Relaxed structures from a DFT study of a vacancy of Ge next to a vacancy of Ge in Ge (Fd-3m); at the measured lattice

They can include metastable forms, forms that only their symmetry keeps from distorting, and reference structures, such as a clean host or a free molecule. Many lattices were held, and may come from another functional. Learned potentials proposed many of the starting structures, and made any amorphous part.

A supercell with the defect (214 Ge atoms, charge -1, net moment 1 μB), relaxed in HSE06:
214
Lattice="-16.9712 0.0001 0 -0.0001 16.9732 0 0 0 -16.9735" pbc="T T T"
Ge -16.453 11.831 -16.501
Ge -16.274 0.703 -16.269
Ge -10.612 0.701 -16.27
Ge -4.943 0.702 -16.268
Ge -7.772 3.542 -16.271
Ge -13.483 3.582 -16.266
Ge -2.129 3.56 -16.264
Ge -10.612 6.372 -16.267
Ge -4.904 6.411 -16.308
Ge -16.406 6.522 -16.26
Ge -13.471 9.206 -16.263
Ge -7.755 9.186 -16.263
Ge -4.795 11.882 -16.264
Ge -10.612 12.014 -16.27
Ge -13.46 14.828 -16.276
Ge -7.733 14.805 -16.266
Ge -2.108 14.816 -16.265
Ge -12.042 2.14 -14.857
Ge -6.362 2.121 -14.857
Ge -0.715 2.13 -14.864
Ge -14.931 5.04 -14.87
Ge -9.194 4.952 -14.856
Ge -3.553 4.973 -14.852
Ge -12.035 7.792 -14.866
Ge -6.344 7.76 -14.853
Ge -0.992 8.047 -14.948
Ge -3.274 10.326 -14.946
Ge -14.931 10.643 -14.92
Ge -9.186 10.601 -14.864
Ge -12.033 13.429 -14.861
Ge -6.276 13.356 -14.872
Ge -0.671 13.355 -14.923
Ge -9.174 16.245 -14.858
Ge -14.858 16.254 -14.86
Ge -3.523 16.251 -14.867
Ge -16.28 3.561 -13.455
Ge -13.456 6.383 -13.451
Ge -2.132 6.421 -13.474
Ge -16.317 9.213 -13.486
Ge -4.896 9.18 -13.473
Ge -13.472 12.016 -13.466
Ge -7.755 12.006 -13.456
Ge -2.099 11.969 -13.486
Ge -16.27 14.813 -13.468
Ge -4.932 14.83 -13.451
Ge -13.445 0.707 -13.447
Ge -7.775 0.701 -13.443
Ge -2.121 0.703 -13.448
Ge -10.614 3.539 -13.443
Ge -4.951 3.538 -13.442
Ge -7.778 6.363 -13.442
Ge -10.611 9.194 -13.447
Ge -10.607 14.842 -13.447
Ge -14.881 7.794 -12.054
Ge -3.52 13.404 -12.055
Ge -14.858 2.136 -12.038
Ge -9.195 2.119 -12.028
Ge -3.535 2.12 -12.032
Ge -6.369 4.947 -12.023
Ge -12.034 4.958 -12.034
Ge -0.717 4.983 -12.048
Ge -9.194 7.78 -12.032
Ge -3.556 7.758 -12.001
Ge -12.037 10.608 -12.047
Ge -6.331 10.599 -12.048
Ge -0.687 10.627 -12.009
Ge -14.853 13.434 -12.028
Ge -9.178 13.428 -12.039
Ge -0.707 16.249 -12.047
Ge -12.02 16.267 -12.031
Ge -6.356 16.253 -12.035
Ge -16.267 0.708 -10.625
Ge -10.608 0.706 -10.61
Ge -4.944 0.698 -10.615
Ge -13.442 3.542 -10.613
Ge -7.783 3.533 -10.609
Ge -2.125 3.549 -10.626
Ge -16.274 6.38 -10.619
Ge -10.615 6.37 -10.615
Ge -4.964 6.351 -10.588
Ge -13.454 9.203 -10.624
Ge -7.765 9.19 -10.626
Ge -2.121 9.194 -10.62
Ge -16.255 12.032 -10.587
Ge -10.607 12.02 -10.625
Ge -4.935 12.012 -10.619
Ge -7.772 14.845 -10.613
Ge -2.111 14.831 -10.625
Ge -13.435 14.853 -10.614
Ge -12.025 2.125 -9.197
Ge -6.363 2.115 -9.198
Ge -0.713 2.129 -9.204
Ge -3.537 4.942 -9.188
Ge -14.858 4.961 -9.199
Ge -9.2 4.952 -9.198
Ge -12.033 7.783 -9.201
Ge -6.373 7.778 -9.187
Ge -0.711 7.789 -9.194
Ge -14.844 10.612 -9.183
Ge -9.185 10.602 -9.204
Ge -3.526 10.605 -9.193
Ge -12.015 13.435 -9.201
Ge -6.354 13.428 -9.198
Ge -0.704 13.443 -9.182
Ge -14.852 16.274 -9.201
Ge -9.19 16.262 -9.197
Ge -3.531 16.254 -9.202
Ge -13.438 0.712 -7.778
Ge -7.775 0.703 -7.777
Ge -2.115 0.701 -7.778
Ge -16.269 3.546 -7.775
Ge -10.612 3.54 -7.777
Ge -4.949 3.525 -7.773
Ge -13.446 6.374 -7.775
Ge -7.79 6.366 -7.773
Ge -2.123 6.366 -7.779
Ge -16.271 9.2 -7.771
Ge -10.612 9.201 -7.778
Ge -4.95 9.192 -7.78
Ge -13.425 12.027 -7.774
Ge -7.768 12.017 -7.775
Ge -2.116 12.017 -7.772
Ge -10.603 14.849 -7.778
Ge -4.94 14.841 -7.776
Ge -16.26 14.863 -7.774
Ge -14.856 2.128 -6.362
Ge -9.193 2.121 -6.364
Ge -3.534 2.117 -6.354
Ge -6.368 4.947 -6.365
Ge -12.028 4.957 -6.362
Ge -14.86 7.788 -6.35
Ge -9.198 7.781 -6.354
Ge -3.533 7.783 -6.366
Ge -14.842 13.446 -6.368
Ge -9.185 13.431 -6.362
Ge -3.527 13.427 -6.35
Ge -12.02 16.268 -6.365
Ge -6.359 16.259 -6.363
Ge -0.711 4.969 -6.348
Ge -12.025 10.61 -6.347
Ge -6.345 10.604 -6.348
Ge -0.703 10.613 -6.347
Ge -0.706 16.263 -6.347
Ge -4.949 6.367 -4.953
Ge -16.265 0.715 -4.938
Ge -10.607 0.708 -4.947
Ge -4.942 0.693 -4.936
Ge -13.444 3.546 -4.942
Ge -7.78 3.535 -4.943
Ge -2.121 3.548 -4.933
Ge -16.279 6.398 -4.914
Ge -10.622 6.373 -4.937
Ge -13.46 9.206 -4.926
Ge -7.768 9.195 -4.936
Ge -2.126 9.189 -4.938
Ge -16.249 12.038 -4.948
Ge -10.599 12.022 -4.939
Ge -4.917 12.008 -4.915
Ge -7.769 14.843 -4.942
Ge -2.109 14.826 -4.926
Ge -13.432 14.857 -4.946
Ge -12.025 2.127 -3.532
Ge -6.357 2.121 -3.529
Ge -0.709 2.132 -3.522
Ge -14.863 4.969 -3.524
Ge -9.195 4.957 -3.529
Ge -3.533 4.98 -3.519
Ge -12.042 7.791 -3.519
Ge -6.337 7.781 -3.522
Ge -0.703 7.843 -3.47
Ge -14.899 10.601 -3.495
Ge -9.183 10.606 -3.522
Ge -3.472 10.613 -3.471
Ge -12.02 13.437 -3.53
Ge -6.346 13.424 -3.526
Ge -0.714 13.388 -3.494
Ge -3.523 16.245 -3.519
Ge -14.85 16.268 -3.529
Ge -9.188 16.263 -3.532
Ge -13.439 0.712 -2.116
Ge -7.766 0.693 -2.115
Ge -2.117 0.702 -2.109
Ge -10.621 3.548 -2.116
Ge -4.944 3.546 -2.117
Ge -16.277 3.56 -2.103
Ge -13.496 6.416 -2.099
Ge -7.769 6.371 -2.118
Ge -2.158 6.439 -2.078
Ge -10.614 9.199 -2.109
Ge -4.879 9.158 -2.082
Ge -13.454 12.035 -2.126
Ge -7.757 12.01 -2.104
Ge -16.252 14.833 -2.125
Ge -10.603 14.849 -2.116
Ge -4.9 14.791 -2.101
Ge -16.47 9.442 -1.975
Ge -1.872 11.815 -1.974
Ge -14.861 2.132 -0.704
Ge -9.191 2.122 -0.704
Ge -3.529 2.128 -0.704
Ge -12.051 4.983 -0.706
Ge -6.348 4.967 -0.703
Ge -0.732 4.998 -0.707
Ge -9.187 7.786 -0.705
Ge -14.958 7.889 -0.728
Ge -12.044 10.614 -0.709
Ge -6.319 10.583 -0.709
Ge -3.425 13.329 -0.73
Ge -14.902 13.384 -0.678
Ge -9.183 13.428 -0.703
Ge -6.332 16.236 -0.707
Ge -0.702 16.244 -0.71
Ge -12.032 16.255 -0.704
Ge -3.369 7.95 -0.518

A supercell with the defect (214 Ge atoms, charge -1, net moment 3 μB), relaxed in HSE06:
214
Lattice="-16.9712 0.0001 0 -0.0001 16.9732 0 0 0 -16.9735" pbc="T T T"
Ge -16.426 11.83 -16.539
Ge -16.274 0.702 -16.273
Ge -10.612 0.7 -16.271
Ge -4.945 0.704 -16.266
Ge -13.451 3.548 -16.266
Ge -7.766 3.546 -16.264
Ge -2.124 3.554 -16.26
Ge -10.607 6.367 -16.264
Ge -4.909 6.41 -16.262
Ge -13.448 9.185 -16.266
Ge -7.763 9.192 -16.261
Ge -10.611 12.015 -16.272
Ge -4.892 11.966 -16.254
Ge -13.46 14.826 -16.278
Ge -7.765 14.834 -16.268
Ge -2.126 14.829 -16.273
Ge -16.311 6.423 -16.247
Ge -0.914 7.9 -15.017
Ge -3.414 10.372 -15.048
Ge -0.704 13.329 -14.96
Ge -12.033 2.12 -14.855
Ge -6.363 2.117 -14.851
Ge -0.711 2.125 -14.859
Ge -9.197 4.947 -14.85
Ge -14.874 4.978 -14.86
Ge -12.023 7.781 -14.853
Ge -14.937 10.61 -14.945
Ge -9.191 10.605 -14.859
Ge -12.037 13.424 -14.864
Ge -6.335 13.408 -14.863
Ge -14.865 16.247 -14.865
Ge -9.191 16.254 -14.857
Ge -3.529 16.258 -14.858
Ge -3.548 4.954 -14.835
Ge -6.368 7.765 -14.834
Ge -2.109 6.395 -13.473
Ge -16.337 9.17 -13.526
Ge -4.918 9.201 -13.48
Ge -2.14 11.926 -13.544
Ge -13.486 12.004 -13.487
Ge -16.284 14.79 -13.494
Ge -13.448 0.696 -13.445
Ge -7.78 0.699 -13.44
Ge -2.122 0.703 -13.442
Ge -16.27 3.544 -13.445
Ge -10.615 3.53 -13.438
Ge -4.954 3.528 -13.432
Ge -13.444 6.368 -13.441
Ge -7.79 6.358 -13.429
Ge -10.608 9.192 -13.439
Ge -7.769 12.016 -13.446
Ge -10.616 14.84 -13.446
Ge -4.944 14.837 -13.446
Ge -14.887 7.789 -12.068
Ge -12.048 10.605 -12.052
Ge -0.715 10.596 -12.063
Ge -3.522 13.387 -12.081
Ge -0.711 16.234 -12.057
Ge -14.858 2.122 -12.032
Ge -9.194 2.119 -12.025
Ge -3.534 2.117 -12.02
Ge -6.366 4.948 -12.018
Ge -12.027 4.952 -12.024
Ge -0.714 4.965 -12.039
Ge -9.196 7.779 -12.016
Ge -3.546 7.769 -12.038
Ge -6.347 10.601 -12.042
Ge -14.864 13.422 -12.046
Ge -9.192 13.43 -12.032
Ge -12.027 16.26 -12.03
Ge -6.36 16.257 -12.028
Ge -16.27 0.693 -10.625
Ge -10.61 0.704 -10.611
Ge -4.947 0.7 -10.606
Ge -13.443 3.536 -10.609
Ge -7.78 3.534 -10.604
Ge -2.122 3.544 -10.613
Ge -16.272 6.375 -10.621
Ge -10.614 6.366 -10.602
Ge -4.949 6.365 -10.605
Ge -13.46 9.192 -10.629
Ge -7.768 9.193 -10.614
Ge -2.126 9.188 -10.629
Ge -16.278 12.008 -10.627
Ge -10.619 12.017 -10.624
Ge -4.937 12.012 -10.625
Ge -13.446 14.842 -10.622
Ge -7.777 14.845 -10.611
Ge -2.121 14.82 -10.636
Ge -12.024 2.123 -9.196
Ge -6.361 2.121 -9.19
Ge -0.71 2.123 -9.198
Ge -14.858 4.961 -9.199
Ge -9.192 4.953 -9.189
Ge -3.532 4.956 -9.189
Ge -12.035 7.782 -9.196
Ge -6.359 7.782 -9.188
Ge -0.712 7.788 -9.2
Ge -14.86 10.606 -9.202
Ge -9.191 10.604 -9.2
Ge -3.526 10.603 -9.2
Ge -12.026 13.433 -9.204
Ge -6.353 13.429 -9.203
Ge -0.709 13.427 -9.203
Ge -14.855 16.262 -9.203
Ge -9.191 16.264 -9.198
Ge -3.532 16.251 -9.203
Ge -13.439 0.708 -7.784
Ge -7.776 0.706 -7.777
Ge -2.118 0.705 -7.776
Ge -10.609 3.539 -7.776
Ge -4.945 3.54 -7.771
Ge -16.268 3.552 -7.771
Ge -13.447 6.373 -7.77
Ge -7.774 6.37 -7.77
Ge -2.119 6.375 -7.771
Ge -16.274 9.199 -7.773
Ge -10.609 9.197 -7.774
Ge -4.94 9.196 -7.771
Ge -13.442 12.021 -7.785
Ge -7.765 12.019 -7.777
Ge -2.118 12.014 -7.775
Ge -16.268 14.847 -7.785
Ge -10.608 14.85 -7.785
Ge -4.942 14.842 -7.775
Ge -14.852 2.129 -6.368
Ge -9.19 2.126 -6.363
Ge -12.023 4.957 -6.363
Ge -6.354 4.961 -6.351
Ge -9.182 7.785 -6.35
Ge -12.032 10.609 -6.359
Ge -14.851 13.437 -6.368
Ge -9.186 13.437 -6.371
Ge -3.528 13.427 -6.353
Ge -12.02 16.269 -6.37
Ge -6.358 16.266 -6.365
Ge -0.707 16.259 -6.361
Ge -3.53 2.136 -6.349
Ge -0.707 4.982 -6.337
Ge -14.864 7.79 -6.349
Ge -3.521 7.794 -6.346
Ge -6.34 10.61 -6.345
Ge -0.703 10.614 -6.345
Ge -16.265 0.712 -4.954
Ge -10.603 12.023 -4.957
Ge -13.435 14.855 -4.955
Ge -10.606 0.711 -4.949
Ge -4.942 0.708 -4.942
Ge -13.441 3.545 -4.946
Ge -7.773 3.542 -4.943
Ge -2.118 3.568 -4.916
Ge -16.278 6.415 -4.892
Ge -10.609 6.373 -4.942
Ge -4.936 6.38 -4.928
Ge -13.453 9.202 -4.931
Ge -7.752 9.198 -4.922
Ge -2.113 9.206 -4.911
Ge -16.254 12.033 -4.936
Ge -4.913 12.014 -4.906
Ge -2.116 14.838 -4.936
Ge -7.773 14.851 -4.949
Ge -12.02 2.131 -3.534
Ge -6.351 2.134 -3.528
Ge -0.707 2.126 -3.532
Ge -14.857 4.965 -3.527
Ge -9.185 4.962 -3.528
Ge -3.517 5.011 -3.48
Ge -12.031 7.787 -3.528
Ge -6.314 7.798 -3.487
Ge -14.881 10.601 -3.494
Ge -9.192 10.61 -3.535
Ge -12.01 13.444 -3.545
Ge -6.357 13.435 -3.533
Ge -0.719 13.409 -3.502
Ge -14.846 16.275 -3.542
Ge -9.185 16.273 -3.535
Ge -3.53 16.258 -3.529
Ge -0.688 7.877 -3.428
Ge -3.464 10.632 -3.448
Ge -13.436 0.712 -2.123
Ge -7.767 0.71 -2.118
Ge -2.118 0.705 -2.115
Ge -16.271 3.545 -2.115
Ge -10.609 3.549 -2.118
Ge -4.934 3.555 -2.108
Ge -13.465 6.394 -2.11
Ge -7.763 6.379 -2.11
Ge -10.61 9.198 -2.115
Ge -13.432 12.038 -2.141
Ge -7.777 12.021 -2.12
Ge -16.252 14.849 -2.138
Ge -4.927 14.825 -2.115
Ge -10.603 14.855 -2.124
Ge -2.126 6.472 -2.015
Ge -4.863 9.193 -2.029
Ge -1.917 11.905 -1.958
Ge -16.384 9.431 -1.925
Ge -14.855 2.125 -0.708
Ge -9.188 2.128 -0.703
Ge -3.526 2.127 -0.701
Ge -12.035 4.969 -0.705
Ge -6.34 4.976 -0.696
Ge -0.702 4.974 -0.7
Ge -14.908 7.835 -0.72
Ge -9.189 7.788 -0.702
Ge -12.037 10.611 -0.712
Ge -6.353 10.616 -0.707
Ge -14.891 13.392 -0.712
Ge -9.193 13.436 -0.709
Ge -3.49 13.38 -0.726
Ge -0.705 16.248 -0.714
Ge -12.034 16.255 -0.71
Ge -6.349 16.255 -0.708
Ge -3.374 7.97 -0.436
